Relaxed crystal structures

Hg3GeO4 (P1), relaxed in r2SCAN+rVV10:
{"group": "P1", "cell": {"a": 5.151, "b": 5.497, "c": 5.716, "alpha": 63.99, "beta": 94.64, "gamma": 74.7}, "sites": [["Hg", "1a", 0, 0, 0], ["Hg", "1a", 0.2002, 0.3687, 0.6843], ["Hg", "1a", 0.6101, 0.5059, 0.0803], ["Ge", "1a", 0.5711, 0.8804, 0.4675], ["O", "1a", 0.4298, 0.258, 0.3406], ["O", "1a", 0.2911, 0.7574, 0.4852], ["O", "1a", 0.7816, 0.7392, 0.7915], ["O", "1a", 0.7704, 0.7765, 0.2707]]}

MgZn3O4 (Pm-3m), relaxed in r2SCAN+rVV10:
{"group": "Pm-3m", "cell": {"a": 4.244}, "sites": [["Zn", "3c", 0, 0.5, 0.5], ["Mg", "1a", 0, 0, 0], ["O", "1b", 0.5, 0.5, 0.5], ["O", "3d", 0.5, 0, 0]]}
